Relaxed structures from a DFT study of interstitial H near the interface of SiO2 on the polar faces of 4H-SiC

They can include metastable forms and reference structures, such as a clean host or a free molecule. Learned potentials proposed many of the starting structures, and made any amorphous part.

A periodic cell (C91H9O63Si120, charge -1), relaxed in r2SCAN:
283
Lattice="11.0972 0 0 -0.4268 11.089 0 -0.8096 0.6209 25.9901" pbc="T T T"
Si 0.565 3.721 0.535
C 4.052 4.664 0.533
C 4.918 1.642 0.646
C 1.893 2.4 0.603
C 10.823 0.149 0.746
C 9.906 3.05 0.677
C 6.147 6.874 0.713
C 3.165 7.651 0.662
C 8.261 9.044 0.71
C 2.292 10.589 0.743
C 7.91 1.026 0.78
C 7.01 3.903 0.804
C 1.076 5.5 0.787
C 9.214 6.046 0.789
C 0.164 8.327 0.819
C 5.286 9.829 0.789
Si 3.595 2.923 1.221
Si 1.432 0.725 1.347
Si 5.728 5.143 1.317
Si 2.784 5.897 1.286
Si 7.868 7.317 1.328
Si 4.87 8.104 1.346
Si 7.01 10.327 1.297
Si 6.569 2.187 1.378
Si 8.73 4.32 1.391
Si 1.878 8.85 1.353
Si 9.97 9.537 1.377
Si 4.012 11.059 1.358
Si 9.614 1.408 1.474
Si -0.211 6.612 1.462
C 1.456 0.707 3.234
C 3.604 2.92 3.15
C 0.615 3.65 3.247
C 5.726 5.133 3.215
C 2.784 5.876 3.195
C 7.88 7.33 3.223
C 4.878 8.092 3.231
C 1.897 8.833 3.24
C 7.024 10.326 3.207
C 4.022 11.054 3.24
C 9.591 1.421 3.314
C 6.576 2.172 3.257
C 8.733 4.372 3.263
C -0.231 6.606 3.31
C 9.99 9.552 3.259
Si 3.167 1.206 3.841
Si 5.289 3.408 3.845
Si 2.288 4.137 3.795
Si 6.594 8.584 3.837
Si 6.158 0.447 3.864
Si 0.212 1.982 3.869
Si 8.294 2.656 3.886
Si 10.474 4.838 3.861
Si 7.446 5.606 3.853
Si 4.458 6.363 3.86
Si 1.493 7.093 3.863
Si 9.581 7.827 3.89
Si 3.6 9.328 3.867
Si 0.61 10.066 3.867
Si 8.724 10.787 3.891
C 2.347 4.146 5.74
C 6.59 8.581 5.742
C 6.162 0.434 5.76
C 3.177 1.193 5.755
C 0.193 1.913 5.781
C 8.292 2.651 5.773
C 5.305 3.4 5.751
C 10.433 4.876 5.771
C 7.441 5.614 5.751
C 4.461 6.366 5.757
C 1.49 7.095 5.761
C 9.578 7.833 5.777
C 3.604 9.322 5.766
C 0.617 10.053 5.77
C 8.719 10.779 5.777
Si 1.469 0.695 6.391
Si 9.583 1.419 6.378
Si 6.582 2.158 6.375
Si 3.602 2.916 6.383
Si 0.635 3.648 6.358
Si 8.732 4.382 6.369
Si 5.731 5.128 6.367
Si 2.761 5.857 6.382
Si -0.224 6.593 6.368
Si 7.864 7.344 6.365
Si 4.885 8.088 6.378
Si 1.901 8.819 6.388
Si 10.006 9.555 6.393
Si 7.013 10.297 6.391
Si 4.028 11.047 6.387
C 7.86 7.348 8.246
C 1.476 0.688 8.293
C 9.575 1.409 8.261
C 6.579 2.143 8.265
C 3.611 2.9 8.292
C 0.641 3.644 8.258
C 8.728 4.373 8.257
C 5.727 5.126 8.256
C 2.757 5.859 8.289
C -0.216 6.6 8.254
C 4.885 8.083 8.277
C 1.904 8.816 8.285
C 10.009 9.554 8.285
C 7.013 10.296 8.29
C 4.031 11.038 8.291
Si 6.993 3.872 8.844
Si 9.161 6.128 8.831
Si 7.874 0.935 8.915
Si 4.88 1.669 8.939
Si 1.905 2.419 8.922
Si 10.039 3.123 8.851
Si 4.03 4.623 8.92
Si 1.05 5.36 8.909
Si 6.162 6.847 8.893
Si 3.185 7.583 8.918
Si 0.195 8.317 8.902
Si 8.296 9.062 8.904
Si 5.306 9.802 8.924
Si 2.327 10.542 8.916
Si -0.666 11.285 8.908
C 10.05 3.107 10.72
C 6.984 3.859 10.699
C 9.16 6.13 10.685
C 7.877 0.934 10.833
C 1.906 2.421 10.838
C 4.036 4.621 10.834
C 1.05 5.354 10.828
C 6.164 6.841 10.795
C 3.191 7.581 10.83
C 0.192 8.308 10.799
C 8.295 9.057 10.804
C 5.308 9.797 10.834
C 2.324 10.537 10.81
C -0.669 11.287 10.808
C 4.879 1.662 10.875
Si 8.731 4.365 11.112
Si 1.47 0.687 11.418
Si 5.769 5.103 11.397
Si -0.259 6.572 11.402
Si 7.881 7.31 11.395
Si 1.895 8.812 11.425
Si 10.012 9.555 11.403
Si 7.021 10.29 11.445
Si 9.586 1.437 11.459
Si 6.605 2.174 11.457
Si 3.599 2.91 11.505
Si 0.602 3.632 11.462
Si 2.762 5.855 11.46
Si 4.899 8.072 11.469
Si 4.018 11.01 11.483
C 8.738 4.345 12.839
C 1.475 0.684 13.281
C 5.814 5.086 13.282
C -0.286 6.541 13.308
C 7.9 7.278 13.295
C 1.877 8.804 13.304
C 10.014 9.566 13.277
C 7.022 10.284 13.337
C 9.583 1.459 13.449
C 6.619 2.181 13.397
C 0.564 3.632 13.424
C 2.783 5.867 13.371
C 4.918 8.062 13.417
C 4.016 10.987 13.408
C 3.582 2.925 13.475
Si 7.636 5.445 13.811
Si 8.355 2.886 13.897
Si 10.195 4.8 13.864
Si 4.554 6.305 13.933
Si 1.419 7.08 13.906
Si 9.596 7.821 13.856
Si 0.616 10.05 13.896
Si 8.728 10.783 13.945
Si 6.167 0.428 13.965
Si 3.161 1.151 13.978
Si 0.225 1.879 14.009
Si 5.347 3.417 13.973
Si 2.249 4.199 14.047
Si 6.662 8.532 13.973
Si 3.556 9.223 14.04
C 8.718 4.416 15.164
H 1.255 7.154 15.353
O 9.541 7.948 15.49
O 0.667 10.209 15.547
O 6.05 0.399 15.581
O 2.954 1.023 15.615
O 5.512 3.625 15.608
O 4.798 6.17 15.566
O 6.988 8.562 15.61
O 8.731 10.518 15.582
O 0.431 1.659 15.675
O 2.007 4.474 15.667
O 3.331 8.95 15.663
Si 8.487 9.004 16.144
Si 1.528 0.537 16.242
H 8.697 4.456 16.25
Si 5.197 4.92 16.529
Si 6.233 0.699 17.139
H 10.405 1.718 17.095
Si 2.411 5.131 17.098
O 2.441 6.746 17.092
Si 3.085 8.238 17.114
O 7.452 1.743 17.295
O 3.893 4.58 17.424
O 6.291 5.279 17.659
O 8.759 8.929 17.712
O 4.897 1.391 17.753
O 4.548 8.15 17.786
O 1.203 11.473 17.846
O 10.012 1.467 17.944
O 6.111 10.358 17.853
O 2.099 9.087 18.078
O 1.511 4.573 18.318
Si 8.604 2.091 18.375
O 8.718 3.713 18.504
Si 5.593 9.031 18.632
O 8.955 6.424 18.664
Si 8.4 7.93 18.929
O 6.787 8.022 19.046
Si 1.475 10.296 18.96
Si 4.582 2.177 19.138
O 3.025 2.58 19.235
Si 5.907 5.004 19.252
O 5.53 3.441 19.377
Si 8.72 5.022 19.462
Si 1.912 3.673 19.622
H 4.852 5.882 19.748
O 0.085 9.949 19.702
O 8.15 1.365 19.752
O 4.862 9.537 19.966
O 0.559 2.927 20.107
O 7.254 5.191 20.132
O 2.513 10.652 20.172
O 4.976 1.142 20.305
O 9.071 8.492 20.271
O 9.835 4.796 20.6
Si 4.065 10.739 20.673
O 2.465 4.614 20.85
Si 10.093 9.598 20.852
Si -0.478 3.512 21.219
Si 8.669 1.088 21.257
O 9.229 10.888 21.308
O 9.562 2.386 21.65
O 1.035 6.618 21.764
O -0.277 8.909 22.128
O 7.348 0.886 22.187
Si 1.664 5.171 22.161
O 4.521 10.62 22.22
O 0.462 4.092 22.407
Si 0.145 7.501 22.795
Si 5.617 11.499 23.056
O 9.929 6.612 23.177
O 2.514 5.44 23.511
O 5.206 1.572 23.76
O 8.3 4.377 23.973
O 1.097 7.767 24.099
O 2.674 1.523 24.328
O 9.517 1.994 24.257
O 4.124 3.699 24.261
Si 9.402 5.578 24.319
O 5.044 6.006 24.312
O 3.897 8.197 24.294
O 6.676 8.223 24.318
O 2.217 10.04 24.296
O 8.705 10.349 24.34
O 6.146 10.631 24.296
O -0.046 11.38 24.307
Si 3.663 5.171 24.636
Si 4.098 2.188 24.749
O -0.446 4.686 24.844
Si 5.288 7.521 24.843
Si 2.38 8.514 24.795
Si 7.306 9.666 24.853
Si 1.457 11.32 24.889
Si 9.567 11.662 24.875
Si 8.529 3.085 24.973
O 7.234 2.091 25.349
O 8.68 6.644 25.341
H 1.239 2.818 25.523
H 6.223 4.513 25.7
H 0.329 6.472 25.743
H -0.672 8.879 25.715
H 4.452 10.449 25.685

A periodic cell (C91H9O63Si120, charge +1), relaxed in r2SCAN:
283
Lattice="11.0972 0 0 -0.4268 11.089 0 -0.8096 0.6209 25.9901" pbc="T T T"
C 3.982 4.604 0.444
C 4.933 1.624 0.643
C 3.169 7.631 0.629
C 7.959 1.048 0.722
C 0.968 5.307 0.748
C 6.151 6.868 0.671
C 8.275 9.031 0.693
C 10.848 0.112 0.757
C 1.872 2.377 0.756
C 10.005 3.056 0.779
C 7.006 3.889 0.753
C 9.179 6.067 0.801
C 0.179 8.29 0.798
C 5.305 9.816 0.772
C 2.316 10.564 0.753
Si 6.593 2.169 1.349
Si 3.611 2.835 1.254
Si 5.759 5.157 1.267
Si 2.704 5.925 1.255
Si 7.858 7.327 1.343
Si 4.876 8.095 1.333
Si 1.884 8.83 1.345
Si 7.034 10.325 1.265
Si 1.448 0.654 1.383
Si 0.593 3.579 1.393
Si 8.729 4.32 1.383
Si -0.241 6.594 1.442
Si 9.98 9.503 1.378
Si 4.031 11.031 1.365
Si 9.629 1.366 1.49
C 6.588 2.152 3.227
C 3.611 2.895 3.158
C 5.7 5.11 3.155
C 2.742 5.85 3.15
C 7.867 7.319 3.221
C 4.875 8.074 3.209
C 1.898 8.807 3.229
C 7.03 10.314 3.183
C 4.03 11.035 3.238
C 1.461 0.667 3.257
C 9.596 1.389 3.322
C 0.61 3.609 3.262
C 8.724 4.357 3.251
C -0.23 6.574 3.289
C 9.994 9.522 3.255
Si 5.303 3.382 3.838
Si 2.328 4.12 3.832
Si 7.43 5.596 3.843
Si 4.444 6.351 3.832
Si 6.588 8.576 3.836
Si 6.167 0.428 3.863
Si 3.176 1.17 3.864
Si 0.202 1.893 3.924
Si 8.293 2.632 3.89
Si 10.435 4.846 3.895
Si 1.479 7.084 3.869
Si 9.573 7.807 3.891
Si 3.6 9.308 3.869
Si 0.61 10.027 3.886
Si 8.721 10.752 3.899
C 6.165 0.418 5.75
C 5.307 3.383 5.733
C 2.337 4.125 5.732
C 7.43 5.595 5.731
C 4.45 6.344 5.725
C 6.585 8.567 5.731
C 3.179 1.172 5.758
C 0.195 1.897 5.793
C 8.291 2.632 5.765
C 10.435 4.85 5.767
C 1.486 7.075 5.752
C 9.577 7.808 5.768
C 3.602 9.303 5.758
C 0.616 10.03 5.774
C 8.719 10.756 5.776
Si 1.475 0.669 6.41
Si 9.573 1.396 6.392
Si 6.581 2.139 6.38
Si 3.608 2.893 6.391
Si 0.632 3.629 6.388
Si 8.72 4.361 6.374
Si 5.723 5.111 6.365
Si 2.757 5.845 6.388
Si -0.225 6.579 6.38
Si 7.857 7.328 6.365
Si 4.881 8.069 6.377
Si 1.902 8.801 6.399
Si 10.004 9.533 6.405
Si 7.011 10.279 6.4
Si 4.033 11.026 6.396
C 8.725 4.36 8.247
C 5.722 5.113 8.243
C -0.218 6.584 8.25
C 7.857 7.333 8.237
C 1.475 0.672 8.294
C 9.572 1.394 8.259
C 6.577 2.129 8.259
C 3.61 2.887 8.284
C 0.64 3.63 8.26
C 2.755 5.844 8.28
C 4.883 8.066 8.266
C 1.903 8.799 8.283
C 10.007 9.537 8.284
C 7.01 10.281 8.287
C 4.031 11.022 8.287
Si 6.988 3.86 8.845
Si 9.157 6.116 8.835
Si 7.87 0.92 8.923
Si 4.879 1.654 8.945
Si 1.905 2.403 8.931
Si 10.034 3.109 8.858
Si 4.03 4.61 8.924
Si 1.048 5.349 8.919
Si 6.16 6.833 8.896
Si 3.185 7.568 8.924
Si 0.193 8.303 8.911
Si 8.292 9.047 8.911
Si 5.305 9.786 8.929
Si 2.328 10.525 8.924
Si -0.669 11.268 8.917
C 10.047 3.097 10.716
C 6.981 3.85 10.693
C 9.158 6.121 10.682
C 7.875 0.924 10.83
C 1.904 2.411 10.834
C 4.035 4.611 10.828
C 1.048 5.345 10.825
C 6.163 6.831 10.791
C 3.19 7.57 10.826
C 0.19 8.297 10.798
C 8.293 9.046 10.803
C 5.307 9.785 10.831
C 2.324 10.526 10.809
C -0.671 11.276 10.806
C 4.878 1.652 10.87
Si 8.729 4.357 11.116
Si 1.469 0.677 11.421
Si 5.768 5.094 11.402
Si -0.261 6.563 11.41
Si 7.878 7.301 11.402
Si 1.894 8.801 11.431
Si 10.01 9.545 11.41
Si 9.584 1.428 11.464
Si 6.603 2.165 11.461
Si 3.599 2.902 11.508
Si 0.6 3.623 11.466
Si 2.762 5.846 11.464
Si 4.899 8.061 11.475
Si 7.018 10.28 11.452
Si 4.019 10.999 11.489
C 8.736 4.34 12.839
C 1.475 0.678 13.276
C 5.813 5.081 13.281
C -0.287 6.535 13.311
C 7.898 7.272 13.298
C 1.876 8.797 13.304
C 10.014 9.56 13.278
C 7.02 10.28 13.339
C 9.582 1.454 13.441
C 6.617 2.177 13.393
C 0.563 3.627 13.417
C 2.782 5.86 13.367
C 4.918 8.055 13.417
C 4.018 10.981 13.409
C 3.582 2.921 13.466
Si 7.634 5.439 13.815
Si 8.353 2.88 13.897
Si 10.193 4.794 13.867
Si 4.552 6.299 13.937
Si 1.419 7.073 13.909
Si 9.594 7.816 13.864
Si 0.617 10.046 13.9
Si 8.728 10.779 13.945
Si 6.168 0.428 13.974
Si 3.163 1.148 13.972
Si 0.224 1.875 14.006
Si 5.345 3.412 13.974
Si 2.247 4.194 14.045
Si 6.661 8.528 13.98
Si 3.555 9.216 14.044
C 8.717 4.408 15.164
H 1.26 7.146 15.357
O 9.538 7.951 15.496
O 0.673 10.214 15.547
O 6.059 0.431 15.59
O 2.961 1.031 15.605
O 5.504 3.62 15.608
O 4.787 6.161 15.568
O 6.988 8.568 15.614
O 8.733 10.525 15.578
O 0.431 1.661 15.668
O 2.001 4.477 15.661
O 3.327 8.94 15.661
Si 8.487 9.014 16.148
Si 1.536 0.547 16.233
H 8.698 4.449 16.25
Si 5.183 4.91 16.534
H 10.406 1.736 17.1
Si 2.398 5.129 17.097
O 2.438 6.744 17.109
Si 3.084 8.238 17.119
Si 6.233 0.739 17.151
O 7.454 1.782 17.32
O 3.878 4.569 17.428
O 6.279 5.272 17.662
O 8.76 8.965 17.716
O 4.896 1.438 17.762
O 4.55 8.166 17.786
O 1.231 11.505 17.835
O 6.097 10.396 17.868
O 10.023 1.521 17.963
O 2.101 9.102 18.077
O 1.482 4.554 18.304
Si 8.614 2.154 18.382
O 8.741 3.775 18.515
Si 5.588 9.056 18.632
O 8.963 6.483 18.707
Si 8.398 7.987 18.946
Si 1.486 10.323 18.942
O 6.786 8.056 19.055
Si 4.565 2.205 19.152
O 2.996 2.578 19.271
Si 5.893 5.033 19.258
O 5.487 3.48 19.428
Si 8.714 5.075 19.481
Si 1.881 3.678 19.617
O 0.07 10.015 19.649
H 4.85 5.934 19.74
O 8.165 1.467 19.783
O 4.856 9.547 19.974
O 7.241 5.219 20.14
O 0.537 2.982 20.199
O 2.507 10.663 20.179
O 4.97 1.161 20.314
O 9.054 8.586 20.288
O 9.817 4.868 20.645
Si 4.063 10.754 20.666
O 2.447 4.657 20.82
Si -1.001 9.698 20.812
Si 8.681 1.173 21.276
Si -0.503 3.6 21.288
O 9.263 10.991 21.315
O 9.538 2.478 21.744
O 1.08 6.72 21.732
Si 1.67 5.258 22.102
O -0.219 9.039 22.08
O 7.364 0.932 22.216
O 4.535 10.64 22.221
O 0.445 4.236 22.48
Si 0.213 7.648 22.738
Si 5.636 11.503 23.05
O 10.001 6.79 23.199
O 2.635 5.507 23.408
O 5.222 1.532 23.835
O 1.168 7.9 24.036
O 8.865 4.468 24.1
O 4.206 3.676 24.215
O 5.213 6.012 24.235
O 9.785 2.042 24.324
O 3.933 8.132 24.264
O 6.714 8.259 24.267
O 2.409 10.116 24.345
O 8.728 10.384 24.327
O 6.171 10.65 24.306
O 0.013 11.24 24.327
O 2.627 1.597 24.368
Si 3.845 5.179 24.401
Si 9.626 5.881 24.469
Si 4.095 2.174 24.752
Si 5.358 7.545 24.797
Si 2.446 8.558 24.763
Si 7.339 9.688 24.831
Si 1.508 11.322 24.9
Si 9.648 11.633 24.883
Si 8.808 3.127 25.039
O 7.446 2.155 25.314
O -0.048 5.679 25.297
O 8.582 6.769 25.349
H 0.982 2.996 25.651
H 6.262 4.477 25.652
H 2.325 5.228 25.704
H -0.653 8.864 25.692
H 4.463 10.452 25.67

A periodic cell (C91H9O63Si120, net moment 1 μB), relaxed in r2SCAN:
283
Lattice="11.0972 0 0 -0.4268 11.089 0 -0.8096 0.6209 25.9901" pbc="T T T"
C 4.061 4.627 0.498
C 4.938 1.629 0.643
C 3.173 7.614 0.626
C 7.964 1.035 0.735
C 0.975 5.292 0.724
C 6.161 6.854 0.694
C 8.278 9.02 0.694
C 10.855 0.104 0.755
C 1.893 2.37 0.782
C 10.02 3.042 0.777
C 7.036 3.882 0.773
C 9.188 6.059 0.805
C 0.187 8.281 0.797
C 5.307 9.808 0.774
C 2.322 10.55 0.753
Si 3.631 2.891 1.234
Si 2.756 5.843 1.169
Si 6.6 2.168 1.347
Si 5.74 5.121 1.287
Si 7.857 7.313 1.344
Si 4.88 8.077 1.326
Si 1.899 8.809 1.339
Si 7.037 10.314 1.264
Si 1.464 0.65 1.377
Si 0.61 3.57 1.384
Si 8.743 4.309 1.382
Si -0.222 6.577 1.43
Si 9.986 9.492 1.37
Si 4.038 11.035 1.355
Si 9.638 1.357 1.489
C 2.754 5.835 3.123
C 6.598 2.145 3.233
C 3.626 2.892 3.163
C 5.731 5.105 3.19
C 7.879 7.312 3.228
C 4.882 8.065 3.211
C 1.908 8.798 3.228
C 7.037 10.305 3.186
C 4.039 11.029 3.235
C 1.472 0.658 3.258
C 9.607 1.381 3.325
C 0.621 3.603 3.262
C 8.74 4.35 3.256
C -0.218 6.565 3.284
C 10.003 9.514 3.253
Si 5.314 3.381 3.841
Si 2.345 4.119 3.819
Si 7.442 5.588 3.849
Si 4.452 6.334 3.819
Si 1.5 7.065 3.848
Si 6.595 8.565 3.831
Si 6.175 0.423 3.856
Si 3.189 1.172 3.853
Si 0.214 1.888 3.917
Si 8.303 2.626 3.886
Si 10.448 4.838 3.889
Si 9.585 7.798 3.883
Si 3.61 9.3 3.86
Si 0.622 10.018 3.877
Si 8.73 10.744 3.893
C 5.317 3.376 5.742
C 2.347 4.12 5.732
C 7.445 5.591 5.742
C 4.457 6.338 5.725
C 1.497 7.068 5.745
C 6.594 8.561 5.732
C 6.174 0.412 5.75
C 3.188 1.168 5.757
C 0.204 1.892 5.792
C 8.301 2.627 5.767
C 10.446 4.845 5.768
C 9.588 7.803 5.767
C 3.611 9.299 5.756
C 0.625 10.024 5.772
C 8.728 10.75 5.775
Si 1.485 0.664 6.402
Si 9.583 1.391 6.385
Si 6.59 2.134 6.376
Si 3.617 2.888 6.385
Si 0.643 3.624 6.38
Si 8.731 4.357 6.372
Si 5.733 5.107 6.36
Si 2.766 5.84 6.381
Si -0.213 6.574 6.371
Si 7.868 7.323 6.361
Si 4.888 8.062 6.369
Si 1.911 8.793 6.388
Si 10.014 9.527 6.398
Si 7.019 10.273 6.393
Si 4.04 11.022 6.388
C 8.734 4.356 8.25
C 5.73 5.111 8.244
C -0.209 6.581 8.248
C 7.866 7.331 8.238
C 1.483 0.669 8.292
C 9.581 1.39 8.258
C 6.585 2.126 8.26
C 3.617 2.884 8.285
C 0.647 3.627 8.259
C 2.763 5.84 8.28
C 4.89 8.063 8.265
C 1.911 8.796 8.279
C 10.014 9.534 8.283
C 7.018 10.278 8.286
C 4.038 11.019 8.286
Si 6.996 3.857 8.841
Si 9.165 6.114 8.831
Si 7.878 0.917 8.917
Si 4.886 1.651 8.94
Si 1.913 2.4 8.926
Si 10.042 3.106 8.853
Si 4.037 4.608 8.919
Si 1.056 5.346 8.913
Si 6.168 6.831 8.891
Si 3.192 7.565 8.918
Si 0.201 8.3 8.904
Si 8.3 9.045 8.906
Si 5.312 9.783 8.923
Si 2.335 10.522 8.917
Si -0.661 11.265 8.911
C 10.053 3.096 10.715
C 6.987 3.849 10.693
C 9.164 6.121 10.681
C 7.881 0.923 10.829
C 1.91 2.41 10.834
C 4.041 4.61 10.828
C 1.054 5.344 10.824
C 6.169 6.831 10.79
C 3.196 7.569 10.825
C 0.196 8.296 10.796
C 8.299 9.046 10.802
C 5.312 9.785 10.828
C 2.33 10.525 10.807
C -0.665 11.275 10.803
C 4.883 1.651 10.87
Si 8.735 4.356 11.111
Si 1.475 0.676 11.416
Si 5.774 5.094 11.397
Si -0.255 6.563 11.406
Si 7.884 7.301 11.398
Si 1.899 8.801 11.426
Si 10.016 9.544 11.405
Si 7.023 10.28 11.446
Si 9.59 1.427 11.458
Si 6.608 2.165 11.457
Si 3.604 2.902 11.505
Si 0.606 3.623 11.462
Si 2.767 5.845 11.46
Si 4.904 8.062 11.469
Si 4.024 10.999 11.484
C 8.741 4.341 12.836
C 1.479 0.679 13.274
C 5.817 5.083 13.278
C -0.284 6.537 13.31
C 7.902 7.274 13.296
C 1.88 8.799 13.302
C 10.018 9.561 13.276
C 7.023 10.282 13.336
C 9.587 1.456 13.438
C 6.621 2.178 13.392
C 0.567 3.628 13.417
C 2.785 5.862 13.366
C 4.921 8.058 13.414
C 4.021 10.982 13.406
C 3.585 2.922 13.469
Si 7.638 5.441 13.811
Si 8.357 2.881 13.893
Si 10.197 4.795 13.863
Si 4.555 6.302 13.931
Si 1.423 7.075 13.907
Si 9.597 7.819 13.863
Si 0.62 10.048 13.898
Si 8.731 10.782 13.938
Si 6.17 0.43 13.971
Si 3.166 1.149 13.971
Si 0.228 1.877 14.002
Si 5.349 3.415 13.971
Si 2.249 4.198 14.048
Si 6.663 8.53 13.975
Si 3.558 9.22 14.041
C 8.721 4.409 15.161
H 1.264 7.15 15.354
O 9.538 7.956 15.496
O 0.673 10.217 15.546
O 6.052 0.432 15.588
O 2.961 1.03 15.604
O 5.511 3.628 15.605
O 4.789 6.168 15.562
O 6.988 8.574 15.61
O 8.735 10.532 15.572
O 0.433 1.665 15.664
O 1.996 4.486 15.665
O 3.33 8.95 15.661
Si 8.486 9.022 16.143
Si 1.535 0.551 16.233
H 8.7 4.45 16.246
Si 5.185 4.919 16.528
Si 6.217 0.754 17.148
H 10.402 1.764 17.095
Si 2.4 5.141 17.1
O 2.444 6.757 17.104
Si 3.082 8.253 17.121
O 7.446 1.789 17.307
O 3.879 4.574 17.418
O 4.883 1.468 17.746
O 6.274 5.293 17.657
O 8.752 8.987 17.712
O 4.545 8.184 17.795
O 1.226 11.513 17.835
O 6.074 10.417 17.876
O 10.014 1.546 17.954
O 2.097 9.115 18.076
O 1.494 4.587 18.321
Si 8.6 2.167 18.375
O 8.71 3.791 18.494
Si 5.576 9.077 18.646
O 8.944 6.503 18.677
Si 8.391 8.007 18.942
Si 1.483 10.335 18.949
Si 4.56 2.226 19.147
O 6.779 8.081 19.056
O 2.997 2.611 19.282
Si 5.88 5.053 19.253
O 5.492 3.496 19.415
Si 8.695 5.097 19.456
Si 1.886 3.715 19.644
H 4.829 5.946 19.726
O 0.07 10.021 19.656
O 8.154 1.475 19.771
O 4.848 9.561 19.992
O 7.229 5.25 20.128
O 0.534 3.006 20.188
O 2.507 10.685 20.177
O 4.976 1.173 20.292
O 9.052 8.598 20.279
O 9.804 4.891 20.604
Si 4.06 10.779 20.679
Si 10.091 9.708 20.821
O 2.44 4.681 20.856
Si 8.672 1.19 21.27
Si -0.52 3.63 21.262
O 9.257 11.01 21.3
O 9.525 2.504 21.713
O 1.065 6.747 21.734
Si 1.662 5.293 22.146
O -0.243 9.048 22.091
O 7.36 0.947 22.207
O 4.523 10.689 22.231
O 0.399 4.284 22.449
Si 0.191 7.653 22.756
Si 5.637 11.537 23.068
O 9.971 6.792 23.193
O 2.542 5.537 23.483
O 5.256 1.596 23.836
O 8.843 4.455 24.095
O 1.132 7.906 24.055
H 0.941 3.208 24.207
O 4.072 3.693 24.21
O 9.74 2.01 24.299
O 5.086 5.973 24.311
O 3.933 8.159 24.266
O 6.675 8.24 24.274
O 2.384 10.09 24.329
O 8.721 10.356 24.329
O 6.174 10.653 24.297
O 0.008 11.245 24.327
O 2.664 1.537 24.353
Si 9.598 5.874 24.465
Si 3.671 5.175 24.596
Si 4.09 2.2 24.749
Si 5.323 7.499 24.817
Si 2.439 8.54 24.767
Si 7.321 9.662 24.83
Si 1.508 11.3 24.901
Si 9.636 11.615 24.88
Si 8.799 3.115 25.04
O 7.444 2.142 25.329
O -0.088 5.662 25.283
O 8.554 6.762 25.346
H 1.003 3.019 25.654
H 6.256 4.488 25.668
H -0.642 8.854 25.692
H 4.465 10.438 25.671
